Relaxed structures from a DFT study of interstitial O in SiC (P63mc)

They can include metastable forms and reference structures, such as a clean host or a free molecule. Learned potentials proposed many of the starting structures, and made any amorphous part.

A periodic cell (C80OSi80), relaxed in HSE06:
161
Lattice="-6.1558 10.6622 0 7.6948 -2.6655 -10.0772 -12.3116 -5.3311 0" pbc="T T T"
Si -7.578 -2.677 -10.073
Si -1.534 -2.676 -10.076
Si -3.086 -0.013 -10.074
Si -0.037 -0.042 -10.069
Si 3.082 0.008 -10.072
Si -1.667 2.644 -10.063
Si 1.177 2.505 -9.937
C -6.152 -5.337 -8.193
C -3.075 -5.335 -8.186
C -7.698 -2.674 -8.192
C -4.616 -2.672 -8.189
C -1.541 -2.676 -8.185
C 1.541 -2.666 -8.189
C 4.624 -2.67 -8.196
C -9.218 -0.012 -8.217
C -6.153 -0.001 -8.195
C -3.086 -0.01 -8.182
C -0.021 -0.019 -8.179
C 3.079 -0.006 -8.191
C -1.575 2.643 -8.174
C -10.767 2.658 -8.197
C -7.693 2.676 -8.186
C -4.631 2.664 -8.186
C -6.152 5.336 -8.187
C -3.076 5.326 -8.191
C 0.006 5.319 -8.2
C 1.467 2.605 -8.113
Si -4.612 -6.228 -7.561
Si -6.154 -3.563 -7.555
Si -3.078 -3.561 -7.552
Si 0.002 -3.555 -7.553
Si -7.688 -0.892 -7.569
Si -4.621 -0.896 -7.556
Si 1.536 -0.889 -7.563
Si 4.622 -0.895 -7.563
Si -9.229 1.771 -7.567
Si -6.163 1.777 -7.555
Si 3.065 1.764 -7.563
Si -4.619 4.442 -7.556
Si -1.536 4.428 -7.571
Si 1.54 4.426 -7.582
Si -3.071 7.107 -7.568
Si 0.007 7.099 -7.569
Si -1.553 -0.907 -7.546
Si -0.057 1.739 -7.497
Si -3.104 1.767 -7.542
Si -7.688 4.448 -7.547
C -7.69 -6.22 -5.67
C -6.151 -3.557 -5.663
C -3.074 -3.558 -5.657
C -9.228 -3.55 -5.671
C -10.759 -0.893 -5.681
C -7.686 -0.888 -5.672
C -4.616 -0.892 -5.661
C -1.541 -0.898 -5.651
C 1.543 -0.875 -5.677
C -12.305 1.772 -5.673
C -9.226 1.775 -5.669
C -6.155 1.778 -5.659
C -10.768 4.438 -5.667
C -4.609 4.444 -5.66
C -1.518 4.429 -5.685
C -6.147 7.112 -5.657
C -3.067 7.109 -5.679
C -3.087 1.772 -5.649
C -0.018 1.763 -5.627
C -7.681 4.45 -5.647
Si -9.227 -5.323 -5.05
Si -3.047 5.323 -5.077
Si 0.016 5.324 -5.056
Si -4.603 8.015 -5.065
Si -6.152 -5.334 -5.043
Si -7.689 -2.662 -5.045
Si -4.613 -2.668 -5.036
Si -1.535 -2.675 -5.024
Si -9.225 -0.003 -5.048
Si -6.152 0.001 -5.04
Si -3.08 -0.005 -5.031
Si -0.001 -0.01 -5.027
Si -13.841 2.665 -5.049
Si -10.768 2.661 -5.046
Si -7.691 2.668 -5.036
Si -4.62 2.669 -5.03
Si -1.546 2.662 -5.029
Si 1.54 2.664 -5.046
Si -9.232 5.328 -5.034
Si -6.139 5.341 -5.015
C -9.221 -5.309 -3.166
C -10.764 -2.662 -3.157
C -7.684 -2.655 -3.156
C -12.285 -0.005 -3.166
C -9.22 0.002 -3.158
C -6.147 0.007 -3.15
C -13.835 2.67 -3.159
C -10.766 2.663 -3.156
C -12.309 5.333 -3.156
C -3.01 5.319 -3.212
C -4.587 8.036 -3.195
C -4.611 -2.665 -3.147
C -3.073 -0.001 -3.145
C 0.009 -0.004 -3.147
C -7.687 2.675 -3.144
C -4.613 2.675 -3.137
C -1.533 2.665 -3.145
C -9.232 5.327 -3.149
C -6.109 5.359 -3.098
C -7.685 7.987 -3.131
Si -4.491 6.264 -2.616
Si -10.764 -4.438 -2.524
Si -7.687 -4.427 -2.524
Si -12.301 -1.777 -2.524
Si -9.226 -1.773 -2.523
Si -6.147 -1.769 -2.52
Si -3.07 -1.779 -2.512
Si -13.811 0.89 -2.539
Si -10.756 0.886 -2.525
Si -7.686 0.891 -2.522
Si -4.609 0.894 -2.515
Si -1.53 0.885 -2.52
Si -15.361 3.588 -2.532
Si -12.301 3.558 -2.523
Si -9.235 3.552 -2.518
Si -6.149 3.569 -2.503
Si -3.064 3.562 -2.525
Si -10.777 6.219 -2.519
Si -7.7 6.208 -2.485
Si -6.136 8.881 -2.522
C -4.209 6.409 -0.777
C -10.77 -4.431 -0.629
C -12.305 -1.777 -0.627
C -9.231 -1.776 -0.627
C -6.146 -1.76 -0.625
C -13.779 0.899 -0.641
C -10.752 0.882 -0.627
C -7.696 0.87 -0.626
C -4.61 0.899 -0.622
C -1.531 0.883 -0.628
C -9.255 3.537 -0.62
C -6.189 3.519 -0.605
C -12.298 3.563 -0.627
C -3.067 3.554 -0.628
C -15.31 3.662 -0.639
C -10.842 6.226 -0.626
C -7.893 6.184 -0.598
C -13.848 6.262 -0.629
C -9.226 8.885 -0.622
C -6.122 8.883 -0.636
O -5.544 6.323 -0.363
Si -10.769 -2.664 -0.001
Si -7.683 -2.644 -0.001
Si -12.278 -0.002 -0.004
Si -6.147 0.006 0
Si -3.072 -0.001 -0.005
Si -13.83 2.684 -0.011
Si -1.53 2.656 -0.005
Si -16.813 2.763 -0.031
Si -12.346 5.339 0
Si -15.367 5.389 -0.001
Si -10.774 7.999 -0.003
Si -7.686 7.973 -0.008
Si -6.147 10.658 -0.012

A periodic cell (C80OSi80, charge -2), relaxed in HSE06:
161
Lattice="-6.1558 10.6622 0 7.6948 -2.6655 -10.0772 -12.3116 -5.3311 0" pbc="T T T"
Si 0.002 5.331 -10.071
Si -4.615 2.667 -9.998
Si -1.473 2.653 -9.982
Si -3.055 5.394 -9.984
C -6.157 -5.33 -8.208
C -3.072 -5.33 -8.205
C -7.701 -2.662 -8.213
C -4.612 -2.66 -8.205
C -1.528 -2.659 -8.209
C 1.542 -2.664 -8.186
C 4.617 -2.669 -8.199
C -9.235 -0.001 -8.189
C -6.163 -0.002 -8.186
C -3.078 0.005 -8.185
C 0.002 0.003 -8.185
C 3.071 0.004 -8.204
C -10.774 2.658 -8.212
C -7.701 2.661 -8.186
C 1.543 2.665 -8.182
C -6.152 5.329 -8.186
C 0.002 5.332 -8.177
C -4.655 2.644 -8.109
C -1.513 2.657 -8.112
C -3.073 5.356 -8.114
Si -4.612 -6.228 -7.582
Si 0 -3.554 -7.557
Si -6.16 -3.544 -7.582
Si -3.066 -3.547 -7.575
Si -7.696 -0.893 -7.558
Si -4.619 -0.885 -7.551
Si -1.54 -0.888 -7.556
Si 1.538 -0.888 -7.557
Si 4.607 -0.892 -7.582
Si -9.239 1.779 -7.558
Si 3.084 1.777 -7.561
Si -7.694 4.44 -7.552
Si 1.542 4.443 -7.55
Si 0.002 7.113 -7.557
Si -6.177 1.765 -7.518
Si -3.087 1.775 -7.528
Si 0.016 1.77 -7.522
Si -4.624 4.436 -7.528
Si -1.531 4.448 -7.522
Si -3.076 7.125 -7.525
C -7.721 -6.232 -5.721
C -9.233 -3.556 -5.666
C -6.184 -3.541 -5.719
C -3.045 -3.534 -5.709
C -10.771 -0.889 -5.656
C -7.699 -0.892 -5.664
C -4.62 -0.897 -5.674
C -1.538 -0.885 -5.661
C 1.533 -0.889 -5.664
C -12.314 1.778 -5.662
C -9.24 1.776 -5.664
C -10.777 4.412 -5.719
C -7.704 4.446 -5.674
C -6.153 7.109 -5.662
C -6.174 1.767 -5.634
C -3.079 1.773 -5.64
C 0.01 1.774 -5.638
C -4.622 4.442 -5.64
C -1.536 4.444 -5.637
C -3.08 7.115 -5.643
Si -6.152 -5.328 -5.125
Si -10.764 -2.668 -5.029
Si -7.687 -2.671 -5.045
Si -4.615 -2.734 -5.045
Si -1.541 -2.667 -5.044
Si -12.31 0.007 -5.03
Si -9.228 0.003 -5.035
Si -6.153 -0.016 -5.031
Si -3.088 -0.013 -5.034
Si -0.002 -0.004 -5.029
Si 3.081 -0.006 -5.048
Si -13.852 2.678 -5.04
Si -10.774 2.675 -5.044
Si -7.707 2.677 -5.031
Si -4.627 2.66 -5.029
Si -1.538 2.662 -5.026
Si -6.173 5.33 -5.035
Si -3.083 5.334 -5.027
Si -9.294 5.368 -5.045
Si -4.621 7.997 -5.032
C -12.456 5.249 -3.318
C -9.254 -5.331 -3.159
C -4.61 -2.597 -3.18
C -13.859 2.65 -3.153
C -9.17 5.304 -3.179
C -10.767 -2.663 -3.145
C -7.684 -2.674 -3.148
C -12.304 0.005 -3.146
C -9.233 0 -3.148
C -6.161 -0.005 -3.145
C -3.073 0.003 -3.148
C -0.006 -0.004 -3.144
C -10.773 2.681 -3.147
C -7.701 2.665 -3.145
C -4.622 2.662 -3.141
C -1.534 2.67 -3.142
C -6.151 5.337 -3.149
C -3.078 5.326 -3.142
Si -10.824 6.19 -3.092
C -7.7 7.994 -3.146
C -4.62 7.999 -3.146
Si -7.686 -4.474 -2.538
Si -10.775 -4.447 -2.527
Si -12.303 -1.771 -2.521
Si -9.22 -1.78 -2.521
Si -6.129 -1.784 -2.515
Si -3.096 -1.78 -2.517
Si -13.851 0.889 -2.526
Si -10.768 0.903 -2.521
Si -7.69 0.892 -2.531
Si -4.619 0.875 -2.523
Si -1.542 0.888 -2.526
Si -15.386 3.558 -2.526
Si -12.333 3.58 -2.535
Si -9.225 3.582 -2.515
Si -6.168 3.561 -2.523
Si -3.082 3.551 -2.522
Si -7.706 6.205 -2.515
Si -4.619 6.221 -2.527
Si -6.163 8.879 -2.52
O -11.245 5.945 -1.497
C -10.767 -4.443 -0.631
C -12.304 -1.771 -0.63
C -9.221 -1.775 -0.627
C -6.141 -1.784 -0.612
C -13.845 0.894 -0.63
C -10.764 0.9 -0.627
C -7.686 0.894 -0.631
C -4.613 0.889 -0.626
C -1.533 0.895 -0.632
C -15.389 3.555 -0.627
C -12.312 3.57 -0.616
C -9.233 3.571 -0.611
C -6.156 3.559 -0.626
C -3.077 3.556 -0.63
C -13.838 6.211 -0.618
C -7.678 6.221 -0.611
C -4.612 6.223 -0.631
C -9.223 8.896 -0.615
C -6.155 8.882 -0.626
C -10.716 6.252 -0.232
Si -10.763 -2.664 -0.009
Si -7.682 -2.675 0
Si -12.303 0.009 -0.009
Si -9.224 0.006 -0.013
Si -6.151 -0.001 -0.002
Si -3.07 0.005 -0.007
Si 0.004 -0.003 -0.014
Si -13.845 2.674 0
Si -10.775 2.682 0.001
Si -7.695 2.671 -0.002
Si -4.619 2.668 -0.01
Si -1.534 2.67 -0.011
Si -15.38 5.332 0
Si -6.145 5.334 0
Si -3.075 5.337 -0.015
Si -4.614 7.998 -0.004

A periodic cell (C80OSi80, charge -1, net moment 1 μB), relaxed in HSE06:
161
Lattice="-6.1558 10.6622 0 7.6948 -2.6655 -10.0772 -12.3116 -5.3311 0" pbc="T T T"
Si -3.085 0.007 -10.072
Si -1.555 2.668 -10.074
Si -6.195 0.07 -10.025
Si -4.698 2.667 -10.022
O -6.31 1.867 -9.299
C -6.147 -5.336 -8.191
C -3.07 -5.331 -8.194
C -7.697 -2.686 -8.189
C -4.599 -2.688 -8.186
C -1.534 -2.667 -8.191
C 1.544 -2.665 -8.193
C 4.621 -2.662 -8.193
C -9.225 -0.018 -8.201
C -3.072 -0.001 -8.176
C 0.005 -0.002 -8.19
C 3.08 -0.006 -8.193
C -10.778 2.658 -8.195
C -1.508 2.664 -8.183
C 1.548 2.659 -8.192
C -6.135 5.33 -8.199
C -3.063 5.347 -8.186
C 0.005 5.328 -8.19
C -6.135 -0.118 -8.1
C -7.799 2.723 -8.113
C -4.504 2.71 -8.096
Si -4.606 -6.226 -7.563
Si -6.147 -3.559 -7.562
Si -3.071 -3.562 -7.561
Si 0.006 -3.557 -7.568
Si -1.536 -0.89 -7.558
Si 1.542 -0.891 -7.564
Si 4.624 -0.888 -7.564
Si -9.263 1.742 -7.551
Si -6.089 1.74 -7.576
Si 0.015 1.775 -7.559
Si 3.083 1.768 -7.565
Si -1.532 4.441 -7.557
Si 1.544 4.435 -7.563
Si -3.07 7.113 -7.563
Si -0.002 7.105 -7.563
Si -7.687 -0.918 -7.54
Si -4.598 -0.928 -7.53
Si -3.033 1.782 -7.528
Si -7.678 4.481 -7.549
Si -4.584 4.454 -7.532
C -7.691 -6.219 -5.671
C -9.232 -3.555 -5.672
C -6.152 -3.553 -5.668
C -3.076 -3.559 -5.664
C -10.773 -0.89 -5.665
C -7.703 -0.887 -5.655
C -1.533 -0.893 -5.661
C 1.54 -0.891 -5.673
C -12.311 1.776 -5.669
C -9.237 1.768 -5.659
C -6.146 1.775 -5.654
C 0.007 1.775 -5.662
C -10.767 4.439 -5.669
C -7.688 4.448 -5.656
C -1.537 4.442 -5.659
C -6.16 7.104 -5.676
C -3.075 7.11 -5.669
C -4.6 -0.898 -5.638
C -3.06 1.769 -5.637
C -4.612 4.456 -5.641
Si -7.694 -2.658 -5.052
Si -4.624 7.991 -5.059
Si -6.151 -5.331 -5.045
Si -10.768 -2.667 -5.041
Si -4.613 -2.672 -5.03
Si -1.539 -2.67 -5.042
Si -12.311 0.001 -5.037
Si -9.235 -0.004 -5.032
Si -6.152 0 -5.042
Si -3.068 -0.006 -5.024
Si 0.004 -0.003 -5.042
Si 3.079 0 -5.049
Si -10.772 2.664 -5.04
Si -7.687 2.66 -5.048
Si -4.611 2.666 -5.038
Si -1.53 2.664 -5.029
Si -9.233 5.329 -5.035
Si -6.152 5.334 -5.031
Si -3.073 5.337 -5.031
Si -1.536 7.997 -5.043
C -9.236 -5.33 -3.171
C -10.771 -2.662 -3.154
C -7.695 -2.644 -3.182
C 0 -0.002 -3.155
C -13.853 2.667 -3.163
C -10.776 2.669 -3.156
C -7.698 2.667 -3.153
C -12.313 5.334 -3.163
C -7.701 7.993 -3.154
C -4.638 7.985 -3.188
C -4.619 -2.671 -3.144
C -12.313 0.005 -3.147
C -9.238 0.006 -3.146
C -6.154 0.003 -3.15
C -3.074 -0.002 -3.139
C -4.612 2.669 -3.146
C -1.533 2.668 -3.143
C -9.24 5.331 -3.146
C -6.161 5.33 -3.146
C -3.074 5.336 -3.145
Si -7.693 -4.415 -2.558
Si -15.414 3.539 -2.559
Si -10.771 -4.443 -2.523
Si -12.307 -1.772 -2.514
Si -9.232 -1.772 -2.525
Si -6.157 -1.773 -2.524
Si -3.082 -1.781 -2.514
Si -13.851 0.9 -2.501
Si -10.776 0.896 -2.515
Si -7.695 0.891 -2.521
Si -4.615 0.891 -2.519
Si -1.535 0.889 -2.516
Si -12.319 3.56 -2.518
Si -9.238 3.554 -2.517
Si -6.157 3.552 -2.521
Si -3.074 3.558 -2.515
Si -10.783 6.215 -2.499
Si -7.701 6.217 -2.516
Si -4.621 6.218 -2.524
Si -6.161 8.88 -2.529
C -15.479 3.507 -0.719
C -13.855 6.32 -0.718
C -10.775 -4.441 -0.635
C -12.309 -1.771 -0.622
C -9.24 -1.758 -0.63
C -6.15 -1.759 -0.629
C -13.853 0.908 -0.612
C -10.775 0.896 -0.621
C -7.696 0.892 -0.625
C -4.613 0.894 -0.625
C -1.537 0.889 -0.624
C -12.295 3.547 -0.641
C -6.158 3.549 -0.626
C -9.234 3.555 -0.621
C -3.075 3.556 -0.623
C -10.791 6.214 -0.61
C -7.702 6.216 -0.623
C -4.629 6.204 -0.63
C -9.24 8.884 -0.622
C -6.176 8.88 -0.633
Si -15.349 5.308 -0.051
Si -13.845 -2.664 -0.003
Si -10.768 -2.669 -0.01
Si -7.695 -2.642 -0.026
Si -15.383 0.009 -0.003
Si -12.32 0.013 0.001
Si -9.24 0.008 -0.004
Si -6.152 0.007 -0.006
Si -3.076 0 -0.005
Si 0.008 -0.002 -0.011
Si -7.698 2.667 -0.002
Si -4.613 2.668 -0.004
Si -6.161 5.324 -0.005
Si -10.78 7.989 -0.001
Si -7.704 7.994 -0.003
Si -4.638 7.984 -0.028
